Relaxed structures from a DFT study of a Si dangling bond (backed by two Si and one O) near the interface of HfO2 on Si(001)

They can include metastable forms and reference structures, such as a clean host or a free molecule. Learned potentials proposed many of the starting structures, and made any amorphous part.

A reaction's end (H4Hf39O90Si104, charge +1, net moment 1 μB), relaxed in r2SCAN:
237
Lattice="10.8885 0 0 0 10.8885 0 -0.3885 -0.5417 31.6355" pbc="T T T"
O 1.261 9.332 0.14
O 6.515 9.643 0.168
O 1.227 4.166 0.277
Si 7.661 8.446 0.43
Si 0.125 10.501 0.381
Si 5.51 0.01 0.523
Si 2.418 3.064 0.534
Si -0.005 5.187 0.636
Si 2.376 8.218 0.589
Si 5.883 4.926 0.711
Si 7.528 3.165 0.768
Si 3.759 9.776 1.649
Si 1.227 1.324 1.673
Si 9.362 9.489 1.735
Si 4.021 4.079 1.912
Si 1.179 6.747 1.947
Si 6.797 6.738 1.875
Si 6.653 1.396 2.003
Si 9.361 4.025 1.958
H 4.811 8.867 2.381
Si 8.102 -0.015 3.19
Si 2.528 0.075 3.228
Si 10.764 2.606 3.176
Si 2.631 5.428 3.241
Si 10.683 8.159 3.206
Si 5.261 2.7 3.343
Si 8.122 5.454 3.333
Si 5.543 7.902 3.453
Si 1.241 4.02 4.542
Si 1.189 9.518 4.549
Si 9.423 1.311 4.606
Si 6.675 4.085 4.625
Si 6.753 9.538 4.608
Si 3.92 1.336 4.658
Si 3.91 6.76 4.671
Si 9.441 6.812 4.674
Si 8.046 2.691 5.945
Si 10.806 5.398 5.945
Si 5.317 -0.04 5.955
Si 10.756 -0.038 5.974
Si 2.564 2.704 5.983
Si 5.315 5.414 6.009
Si 2.555 8.177 5.951
Si 8.057 8.156 6.002
Si 1.209 1.339 7.326
Si 6.676 1.332 7.317
Si 9.41 4.059 7.292
Si 1.24 6.772 7.331
Si 6.672 6.803 7.334
Si 3.946 9.501 7.308
Si 3.935 4.051 7.354
Si 9.402 9.511 7.362
Si 8.051 5.426 8.642
Si 2.587 -0.02 8.65
Si 8.021 -0.025 8.706
Si 5.311 2.682 8.689
Si 10.745 2.705 8.673
Si 2.59 5.422 8.716
Si 5.289 8.141 8.678
Si 10.751 8.124 8.694
Si 3.917 1.322 10.037
Si 9.392 1.357 10.037
Si 6.691 4.082 9.999
Si 9.384 6.756 10.05
Si 1.246 9.504 10.013
Si 1.208 4.048 10.06
Si 3.965 6.78 10.065
Si 6.63 9.496 10.051
Si -0.105 -0.007 11.355
Si 5.251 -0.036 11.406
Si 2.568 2.677 11.416
Si 8.043 2.75 11.367
Si 5.332 5.396 11.397
Si 10.746 5.408 11.428
Si 7.969 8.086 11.383
Si 2.589 8.152 11.389
Si 6.601 1.431 12.644
Si 9.376 9.497 12.599
Si 3.96 4.035 12.742
Si 1.263 6.772 12.743
Si 1.214 1.324 12.81
Si 9.385 4.059 12.813
Si 6.645 6.727 12.826
Si 3.903 9.485 12.81
Si 8.003 0.044 13.817
Si 10.706 8.149 13.968
Si 5.288 2.695 14.149
Si 2.664 5.413 14.109
Si 2.559 -0.031 14.207
Si -0.11 2.723 14.182
Si 8.012 5.364 14.221
Si 5.235 8.08 14.156
Si 6.694 9.594 15.156
Si 9.248 1.321 15.308
Si 9.481 6.766 15.416
Si 1.135 9.418 15.439
Si 1.324 4.091 15.524
Si 3.974 1.305 15.576
Si 6.609 4.019 15.623
Si 3.934 6.725 15.652
Si 8.117 8.335 16.434
Si 10.332 10.597 16.551
Si 0.348 5.867 16.717
Si 1.992 7.618 16.668
Si 5.56 -0.019 16.752
Si 7.692 2.285 16.802
Si 2.917 2.962 16.899
Si 5.148 5.2 17.108
O 9.186 9.48 17.193
O 6.646 1.097 17.338
O 6.977 7.642 17.322
O 4.034 4.018 17.583
O 10.578 0.434 18.01
H 8.396 2.827 17.99
O 4.996 9.882 17.954
H 2.158 8.047 18.073
O -0.015 5.416 18.224
O 2.357 2.325 18.298
O 5.735 5.758 18.533
Hf 5.958 7.998 19.021
Hf 9.214 10.229 19.286
Hf 0.975 1.393 19.447
O 7.697 8.988 19.393
O 1.647 10.285 19.52
O 3.887 7.875 19.557
Hf 3.649 9.985 19.682
O 10.557 2.837 19.771
O 8.555 6.155 19.823
O 8.068 0.893 19.86
O 4.304 1.047 19.92
Hf 10.088 4.857 19.949
O 5.949 3.008 19.995
Hf 3.919 3.158 20.168
O 10.098 8.736 20.273
Hf 6.803 4.955 20.415
O 2.454 4.543 20.463
O 8.476 3.774 20.625
O 5.46 9.711 20.601
Hf 6.227 0.881 20.743
O 6.497 7.137 20.742
O 10.466 0.373 20.768
O 4.788 5.051 21.025
O 2.065 1.956 21.057
Hf 3.304 6.598 21.104
Hf 8.371 7.844 21.147
Hf 9.183 2.01 21.352
Hf 0.832 9.567 21.448
O 0.322 5.271 21.522
O 1.49 7.635 21.557
O 2.921 10.066 21.616
O 7.585 9.904 21.872
O 7.279 1.946 22.142
O 4.038 2.865 22.215
Hf 1.634 3.797 22.257
O 4.383 7.653 22.299
O 9.106 6.337 22.392
O -0.251 2.818 22.539
O 6.872 4.95 22.464
O 5.23 0.46 22.621
Hf 3.19 0.872 22.706
Hf 5.668 9.088 22.712
O 10.136 8.723 22.814
O 3.01 5.416 22.909
Hf 0.128 6.754 22.974
Hf 4.999 4.512 23.193
O 7.39 7.967 23.236
O 1.022 -0.288 23.26
O 9.182 0.772 23.373
O 2.012 2.24 23.657
Hf 8.59 9.754 23.687
Hf 6.764 1.496 24.047
O 0.83 5.029 24.031
Hf 7.794 6.012 23.988
Hf 0.18 1.467 24.06
O 1.604 7.706 24.322
O 6.028 3.27 24.374
O 6.629 10.361 24.441
O 3.271 -0.258 24.458
O 5.678 5.993 24.483
O 4.935 8.572 24.714
O 9.897 6.655 24.814
Hf 2.591 5.963 24.913
O 3.636 4.207 25.064
O 8.515 4.42 25.164
Hf 1.618 9.572 25.194
O 5.087 1.363 25.533
O 0.208 2.847 25.514
O 7.974 1.518 25.726
Hf 10.471 4.788 25.73
O 8.835 9.606 25.677
O 0.704 0.394 25.776
O 7.603 7.015 25.846
Hf 4.799 10.283 25.811
Hf 5.622 7.245 26.073
Hf 4.319 2.976 26.409
O 1.37 5.602 26.505
O 3.614 6.79 26.482
Hf 9.374 7.76 26.538
O 0.319 8.702 26.71
O 3.054 9.424 26.699
Hf 7.734 3.311 26.782
O 5.869 4.207 26.868
O 6.191 9.196 27.014
Hf 7.983 -0.107 27.252
Hf 0.43 1.823 27.329
O 2.443 2.691 27.336
O 9.714 3.37 27.322
O 9.867 5.982 27.485
O 9.793 0.472 27.842
O 4.446 0.348 27.883
O 7.091 1.737 27.969
Hf 2.224 6.605 28.07
O 6.01 6.764 28.124
O 8.86 8.876 28.196
O 1.397 0.196 28.523
Hf 3.062 9.894 28.625
O 4.676 2.97 28.73
O 7.772 4.361 28.696
O 3.596 5.298 28.721
Hf -0.122 9.703 28.666
Hf 5.788 4.897 28.851
Hf 10.001 4.601 28.992
O 1.629 8.414 28.957
O 6.943 -0.411 29.121
O 0.458 2.95 29.08
Hf 6.388 8.521 29.127
Hf 5.612 1.187 29.212
Hf 2.431 3.603 29.155
O 1.117 5.336 29.171
O 4.454 8.699 29.405
O 7.466 7.463 30.526
O 10.175 10.253 30.502
O 2.74 2.4 30.719
O 4.717 0.293 30.824
O 5.408 4.829 30.797
O 9.743 5.077 30.915
H 7.376 2.226 30.954

A reaction's end (H4Hf39O90Si104, charge +1, net moment 1 μB), relaxed in HSE06:
237
Lattice="10.8885 0 0 0 10.8885 0 -0.3885 -0.5417 31.6355" pbc="T T T"
O 1.342 9.359 0.19
O 1.189 4.141 0.315
Si 7.644 8.398 0.4
Si 0.17 10.485 0.406
Si 5.38 10.729 0.448
Si 2.409 3.076 0.557
Si 5.841 4.973 0.737
Si 10.872 5.191 0.66
Si 2.401 8.229 0.709
Si 7.455 3.186 0.77
Si 1.238 1.318 1.687
Si 9.336 9.486 1.704
Si 6.545 1.346 1.871
Si 9.309 4.037 1.944
Si 3.983 4.108 1.936
Si 6.699 6.803 1.902
Si 3.938 9.515 1.889
Si 1.143 6.751 1.976
Si 8.024 -0.015 3.122
Si 2.554 0.023 3.182
Si 10.732 2.607 3.152
Si 5.286 8.131 3.233
Si 10.631 8.157 3.206
Si 5.22 2.665 3.296
Si 2.591 5.446 3.275
Si 8.052 5.481 3.302
Si 9.361 1.309 4.545
Si 1.196 4.02 4.528
Si 1.16 9.527 4.517
Si 6.671 9.52 4.528
Si 3.875 1.321 4.631
Si 6.631 4.071 4.575
Si 3.915 6.811 4.621
Si 9.385 6.812 4.657
Si 5.293 -0.039 5.917
Si 10.703 -0.035 5.925
Si 8.006 2.693 5.906
Si 10.761 5.401 5.925
Si 2.518 8.173 5.918
Si 7.988 8.174 5.947
Si 2.525 2.701 5.954
Si 5.27 5.421 5.951
Si 1.164 1.335 7.282
Si 6.641 1.334 7.279
Si 3.901 4.059 7.304
Si 9.37 4.055 7.258
Si 1.203 6.776 7.296
Si 6.633 6.799 7.282
Si 3.91 9.504 7.264
Si 9.352 9.509 7.309
Si 2.549 -0.022 8.613
Si 10.71 2.704 8.642
Si 8.012 5.429 8.607
Si 5.252 8.139 8.637
Si 7.987 -0.021 8.671
Si 5.274 2.689 8.651
Si 2.555 5.422 8.681
Si 10.71 8.13 8.657
Si 3.884 1.326 9.991
Si 9.36 1.356 10
Si 1.176 4.047 10.019
Si 6.654 4.085 9.959
Si 3.931 6.78 10.022
Si 9.351 6.757 10.007
Si 1.208 9.504 9.973
Si 6.597 9.494 10.005
Si -0.137 -0.005 11.328
Si 8.012 2.754 11.336
Si 5.22 -0.035 11.372
Si 2.538 2.675 11.385
Si 5.3 5.4 11.366
Si 10.715 5.411 11.398
Si 7.939 8.09 11.35
Si 2.556 8.153 11.355
Si 6.575 1.43 12.604
Si 9.351 9.491 12.566
Si 3.933 4.032 12.699
Si 1.238 6.768 12.705
Si 1.187 1.323 12.775
Si 9.358 4.061 12.777
Si 6.62 6.73 12.787
Si 3.873 9.487 12.769
Si 7.982 0.043 13.804
Si 10.683 8.148 13.948
Si 5.269 2.698 14.119
Si 2.64 5.41 14.081
Si 5.208 8.082 14.127
Si 2.533 -0.034 14.18
Si -0.136 2.724 14.153
Si 7.986 5.372 14.194
Si 6.659 9.597 15.127
Si 9.234 1.322 15.287
Si 9.456 6.77 15.389
Si 1.109 9.416 15.414
Si 3.955 1.308 15.524
Si 1.295 4.094 15.483
Si 6.585 4.029 15.586
Si 3.913 6.719 15.612
Si 8.095 8.352 16.434
Si 1.978 7.614 16.637
Si 10.314 10.599 16.555
Si 5.537 -0.01 16.741
Si 0.324 5.866 16.708
Si 7.673 2.298 16.765
Si 2.895 2.961 16.866
Si 5.129 5.205 17.092
O 9.162 9.488 17.177
O 6.624 1.115 17.281
O 6.955 7.668 17.311
O 4.011 4.02 17.51
O 4.982 9.911 17.943
O 10.581 0.41 18.013
H 8.365 2.833 17.959
H 2.188 8.038 18.037
O 2.317 2.295 18.226
O -0.033 5.405 18.204
O 5.712 5.756 18.511
Hf 5.971 7.995 19.05
Hf 9.226 10.227 19.313
O 7.726 8.964 19.399
Hf 1 1.396 19.46
O 1.673 10.296 19.533
O 3.907 7.896 19.572
Hf 3.677 10.006 19.713
O 10.573 2.832 19.777
O 8.083 0.889 19.884
O 4.339 1.064 19.941
O 8.58 6.134 19.852
O 5.982 3.011 20.049
Hf 10.115 4.848 19.968
Hf 3.958 3.169 20.261
O 10.112 8.744 20.306
O 2.495 4.561 20.495
Hf 6.84 4.943 20.472
O 5.498 9.718 20.605
O 8.516 3.769 20.668
O 6.523 7.11 20.737
O 10.49 0.375 20.77
Hf 6.25 0.881 20.788
O 2.1 1.982 21.055
O 4.824 5.054 21.071
Hf 3.339 6.616 21.145
Hf 8.386 7.844 21.174
Hf 9.213 1.999 21.388
O 0.347 5.277 21.539
Hf 0.856 9.576 21.477
O 1.523 7.645 21.579
O 2.946 10.072 21.628
O 7.626 9.889 21.883
O 7.316 1.921 22.197
O 4.056 2.875 22.266
Hf 1.658 3.816 22.292
O 4.426 7.674 22.323
O 9.144 6.356 22.42
O 6.909 4.934 22.511
O 5.239 0.453 22.644
O -0.218 2.821 22.554
Hf 3.191 0.857 22.755
O 10.193 8.741 22.849
Hf 5.705 9.11 22.764
O 3.041 5.443 22.937
Hf 0.163 6.77 23.003
Hf 5.021 4.538 23.244
O 7.425 7.965 23.241
O 1.09 -0.237 23.256
O 9.246 0.761 23.39
O 2.038 2.261 23.673
Hf 8.624 9.758 23.717
Hf 7.849 6.012 24.029
Hf 0.215 1.481 24.091
Hf 6.774 1.491 24.11
O 0.871 5.048 24.06
O 1.636 7.734 24.348
O 5.973 3.247 24.426
O 6.688 10.357 24.425
O 3.311 -0.259 24.497
O 5.748 5.997 24.521
O 9.939 6.653 24.841
O 4.986 8.59 24.759
Hf 2.618 6.002 24.953
O 3.675 4.257 25.09
O 8.557 4.421 25.225
Hf 1.665 9.581 25.271
O 0.258 2.86 25.545
O 5.131 1.329 25.6
O 8.876 9.613 25.704
O 0.74 0.405 25.791
O 7.996 1.515 25.765
Hf 10.525 4.803 25.774
O 7.664 7.048 25.847
Hf 4.794 10.269 25.902
Hf 5.69 7.255 26.11
Hf 4.399 3.004 26.398
O 1.421 5.663 26.549
O 3.668 6.835 26.491
Hf 9.425 7.773 26.573
O 0.358 8.717 26.737
O 3.066 9.49 26.787
Hf 7.816 3.289 26.864
O 5.954 4.18 26.913
O 6.238 9.19 27.053
Hf 8.035 -0.134 27.315
O 2.531 2.697 27.345
Hf 0.503 1.828 27.363
O 9.795 3.389 27.363
O 9.911 5.992 27.514
O 4.517 0.311 27.948
O 9.844 0.495 27.866
O 7.125 1.695 28.027
Hf 2.345 6.657 28.12
O 6.126 6.729 28.125
O 8.919 8.903 28.214
O 1.452 0.217 28.553
O 7.84 4.322 28.746
O 3.691 5.283 28.685
Hf -0.052 9.723 28.693
O 4.751 2.943 28.779
Hf 3.137 9.926 28.8
Hf 5.867 4.88 28.894
Hf 10.11 4.626 29.025
O 1.663 8.457 28.995
O 0.553 2.977 29.089
O 6.958 -0.448 29.185
Hf 2.526 3.615 29.162
O 1.221 5.36 29.188
Hf 6.381 8.481 29.178
Hf 5.658 1.157 29.276
O 4.407 8.466 29.27
O 7.491 7.377 30.514
O 10.232 10.238 30.526
O 4.47 -0.003 30.676
O 2.776 2.441 30.763
O 5.38 4.846 30.815
H 7.29 2.3 30.933
O 9.789 5.109 30.922
H 2.665 7.008 31.193
O 6.107 9.04 31.626

A reaction's end (H4Hf39O90Si104, charge +1, net moment 1 μB), relaxed in HSE06:
237
Lattice="10.8885 0 0 0 10.8885 0 -0.3885 -0.5417 31.6355" pbc="T T T"
O 6.632 9.698 0.108
O 1.434 9.426 0.229
O 1.265 4.25 0.421
Si 7.709 8.455 0.429
Si 0.212 10.512 0.415
Si 5.581 -0.006 0.58
Si 2.443 3.091 0.608
Si 10.732 4.971 0.585
Si 5.923 4.986 0.738
Si 2.564 8.366 0.729
Si 7.543 3.21 0.838
H 0.36 6.425 1.111
Si 1.263 1.348 1.724
Si 9.416 9.508 1.748
Si 4.075 4.102 1.938
Si 6.75 6.84 1.902
Si 4.077 9.642 1.929
Si 6.696 1.416 2.041
Si 9.326 4.025 2.11
Si 1.409 6.979 2.184
Si 8.138 -0.002 3.218
Si 2.612 0.076 3.219
Si 10.801 2.61 3.245
Si 2.694 5.407 3.319
Si 5.35 8.168 3.256
Si 10.692 8.24 3.308
Si 5.293 2.715 3.376
Si 8.086 5.561 3.363
Si 9.436 1.325 4.648
Si 1.252 4.044 4.595
Si 6.688 4.128 4.646
Si 6.734 9.54 4.579
Si 1.241 9.595 4.598
Si 3.931 1.364 4.686
Si 3.977 6.85 4.654
Si 9.444 6.852 4.724
Si 5.346 -0.014 5.954
Si 10.778 0.002 6.017
Si 2.586 2.732 6.016
Si 8.056 2.725 5.96
Si 10.813 5.431 5.978
Si 5.321 5.468 6.009
Si 2.578 8.198 5.963
Si 8.043 8.208 6.008
Si 6.686 1.361 7.326
Si 9.42 4.081 7.311
Si 1.255 6.808 7.346
Si 6.686 6.836 7.343
Si 3.969 9.53 7.31
Si 1.229 1.374 7.359
Si 3.956 4.096 7.361
Si 9.406 9.537 7.373
Si 8.058 5.452 8.648
Si 2.606 -0.002 8.658
Si 8.03 0.005 8.712
Si 5.32 2.711 8.692
Si 10.755 2.733 8.692
Si 2.599 5.45 8.724
Si 5.299 8.167 8.684
Si 10.755 8.15 8.702
Si 3.929 1.346 10.038
Si 9.399 1.379 10.044
Si 6.7 4.106 10.001
Si 1.254 9.526 10.014
Si 1.218 4.075 10.067
Si 3.974 6.806 10.068
Si 9.393 6.777 10.053
Si 6.639 9.521 10.052
Si -0.099 0.011 11.353
Si 5.257 -0.017 11.405
Si 2.573 2.693 11.412
Si 8.048 2.77 11.367
Si -0.138 5.428 11.43
Si 5.337 5.414 11.393
Si 7.973 8.105 11.377
Si 2.592 8.171 11.387
Si 6.606 1.449 12.637
Si 9.38 9.512 12.59
Si 3.964 4.048 12.732
Si 1.268 6.788 12.738
Si 1.218 1.34 12.804
Si 9.39 4.075 12.809
Si 6.649 6.744 12.817
Si 3.906 9.503 12.803
Si 8.003 0.054 13.804
Si 10.705 8.16 13.956
Si 5.287 2.707 14.136
Si 2.665 5.421 14.095
Si 5.233 8.089 14.142
Si 2.558 -0.02 14.196
Si -0.109 2.734 14.172
Si 8.012 5.377 14.209
Si 6.691 9.603 15.141
Si 9.25 1.327 15.292
Si 9.481 6.778 15.4
Si 1.133 9.424 15.422
Si 1.326 4.101 15.508
Si 3.974 1.315 15.558
Si 6.607 4.029 15.604
Si 3.935 6.727 15.631
Si 8.111 8.343 16.416
Si 10.327 10.597 16.535
Si 1.991 7.618 16.639
Si 5.554 -0.012 16.735
Si 0.344 5.872 16.697
Si 7.686 2.289 16.772
Si 2.916 2.967 16.882
Si 5.145 5.202 17.089
O 9.179 9.485 17.178
O 6.641 1.106 17.305
O 6.973 7.659 17.308
O 4.031 4.023 17.556
O 4.991 9.898 17.945
O 10.578 0.423 17.997
H 8.387 2.822 17.963
H 2.173 8.045 18.042
O -0.03 5.416 18.198
O 2.355 2.323 18.276
O 5.733 5.756 18.514
Hf 5.959 7.992 19.012
Hf 9.213 10.218 19.271
Hf 0.977 1.385 19.427
O 7.701 8.972 19.394
O 1.649 10.282 19.507
O 3.887 7.872 19.55
Hf 3.65 9.977 19.675
O 10.556 2.825 19.761
O 8.553 6.14 19.825
O 8.063 0.871 19.859
O 4.3 1.039 19.934
Hf 10.085 4.844 19.925
O 5.941 2.996 20.006
Hf 3.916 3.15 20.176
O 10.093 8.731 20.266
Hf 6.798 4.944 20.415
O 2.454 4.538 20.467
O 8.474 3.761 20.605
O 5.458 9.704 20.594
O 10.468 0.365 20.747
Hf 6.222 0.868 20.743
O 6.496 7.12 20.726
O 2.064 1.956 21.04
O 4.784 5.038 21.025
Hf 3.304 6.588 21.102
Hf 8.366 7.831 21.138
Hf 9.179 1.999 21.332
Hf 0.824 9.553 21.431
O 0.309 5.254 21.508
O 1.482 7.622 21.552
O 2.909 10.058 21.602
O 7.57 9.883 21.878
O 7.284 1.921 22.141
O 4.029 2.853 22.216
Hf 1.622 3.784 22.246
O 4.377 7.645 22.293
O 9.095 6.327 22.39
O -0.258 2.796 22.529
O 6.862 4.934 22.463
O 5.223 0.449 22.618
Hf 3.181 0.858 22.693
Hf 5.663 9.074 22.712
O 10.126 8.707 22.802
O 3.009 5.402 22.906
Hf 0.115 6.74 22.962
O 1.02 -0.31 23.248
Hf 4.993 4.494 23.196
O 7.381 7.949 23.231
O 9.184 0.744 23.37
O 2.001 2.218 23.636
Hf 8.579 9.733 23.682
Hf 0.174 1.442 24.042
Hf 6.739 1.471 24.038
O 0.821 5.013 24.016
Hf 7.781 5.998 23.984
O 1.588 7.678 24.321
O 3.267 -0.286 24.443
O 6.02 3.245 24.376
O 6.614 10.336 24.431
O 5.672 5.969 24.489
O 4.934 8.543 24.721
O 9.88 6.627 24.803
Hf 2.577 5.935 24.907
O 3.626 4.181 25.058
O 8.499 4.397 25.159
Hf 1.613 9.548 25.178
O 5.066 1.338 25.54
O 0.199 2.815 25.502
O 7.942 1.48 25.724
Hf 10.455 4.756 25.703
O 8.815 9.575 25.673
O 0.691 0.364 25.758
O 7.589 6.99 25.848
Hf 4.788 10.253 25.807
Hf 5.612 7.219 26.087
Hf 4.29 2.946 26.408
O 1.356 5.557 26.492
O 3.594 6.754 26.485
Hf 9.364 7.738 26.526
O 0.304 8.679 26.701
O 3.048 9.395 26.679
Hf 7.698 3.278 26.763
O 5.835 4.169 26.876
O 6.171 9.166 27.022
Hf 7.971 -0.131 27.252
Hf 0.422 1.779 27.312
O 2.426 2.655 27.337
O 9.692 3.323 27.295
O 9.861 5.943 27.453
O 9.785 0.438 27.846
O 4.424 0.308 27.9
O 7.068 1.709 27.972
Hf 2.195 6.551 28.06
O 5.986 6.74 28.147
O 8.86 8.846 28.19
O 1.392 0.151 28.503
Hf 3.046 9.84 28.607
O 4.652 2.93 28.748
O 7.755 4.334 28.654
O 3.569 5.256 28.73
Hf -0.131 9.669 28.659
Hf 9.972 4.542 28.93
Hf 5.766 4.862 28.855
O 1.621 8.36 28.938
O 6.942 -0.436 29.109
O 0.438 2.908 29.063
Hf 5.595 1.14 29.223
Hf 2.409 3.565 29.159
O 1.084 5.288 29.17
Hf 6.386 8.5 29.156
O 4.455 8.705 29.433
O 7.503 7.441 30.532
O 10.248 10.18 30.527
O 2.686 2.426 30.766
O 5.432 4.802 30.805
O 4.767 0.307 30.899
O 9.635 4.865 30.881
H 7.481 2.293 31.044
